Relaxed structures: F-43m InSb(110) on P-4m2 InGaAs2(112) [zincblende (110)]

3 cells of InSb(110) on 2 of InGaAs2(112), with [1-1-2] along [11-1]; the film is strained by +4.1% and +3.3% in the plane and −2.4% along its normal. The learned potential PET-MAD placed the film on the substrate, for up to three pairs of terminations. DFT then relaxed up to 6 Å on each side of the interface, with the rest of the substrate held and the rest of the film rigid, and the same atoms of each slab alone.

The strained slab of F-43m InSb(110) alone (30 In and 30 Sb atoms), relaxed in r2SCAN+rVV10:
60
Lattice="0 8.3214 0 -11.6777 0 0 0 0 34.56" pbc="T T F"
Sb -2.057 1.395 6.94
Sb -9.843 4.17 6.939
Sb -5.951 6.943 6.94
In -11.019 1.698 7.743
In -7.127 4.472 7.745
In -3.234 7.245 7.744
In -2.933 2.663 9.337
In -10.718 5.436 9.336
In -6.826 8.21 9.336
Sb -5.822 2.607 9.41
Sb -1.929 5.381 9.41
Sb -9.714 8.155 9.409
In -10.74 1.317 11.642
Sb -1.955 1.271 11.642
Sb -9.74 4.045 11.642
In -6.848 4.091 11.642
Sb -5.847 6.819 11.642
In -2.955 6.865 11.642
Sb -5.847 2.658 13.896
In -2.955 2.704 13.895
Sb -1.955 5.432 13.896
In -10.74 5.478 13.895
Sb -9.74 8.206 13.896
In -6.848 8.252 13.895
In -10.74 1.317 16.149
Sb -1.955 1.271 16.149
Sb -9.74 4.045 16.149
In -6.848 4.091 16.149
Sb -5.847 6.819 16.149
In -2.955 6.865 16.149
Sb -5.847 2.658 18.403
In -2.955 2.704 18.402
Sb -1.955 5.432 18.403
In -10.74 5.478 18.402
Sb -9.74 8.206 18.403
In -6.848 8.252 18.402
In -10.74 1.317 20.656
Sb -1.955 1.271 20.657
Sb -9.74 4.045 20.657
In -6.848 4.091 20.656
Sb -5.847 6.819 20.657
In -2.955 6.865 20.656
Sb -5.847 2.658 22.91
In -2.955 2.704 22.91
Sb -1.955 5.432 22.91
In -10.74 5.478 22.91
Sb -9.74 8.206 22.91
In -6.848 8.252 22.91
Sb -1.931 1.226 25.147
Sb -9.716 3.999 25.147
Sb -5.823 6.773 25.147
In -10.725 1.288 25.207
In -6.833 4.062 25.207
In -2.94 6.835 25.207
In -7.114 0.318 26.815
In -3.221 3.091 26.815
In -11.006 5.865 26.815
Sb -9.832 0.013 27.607
Sb -5.939 2.787 27.607
Sb -2.047 5.561 27.607
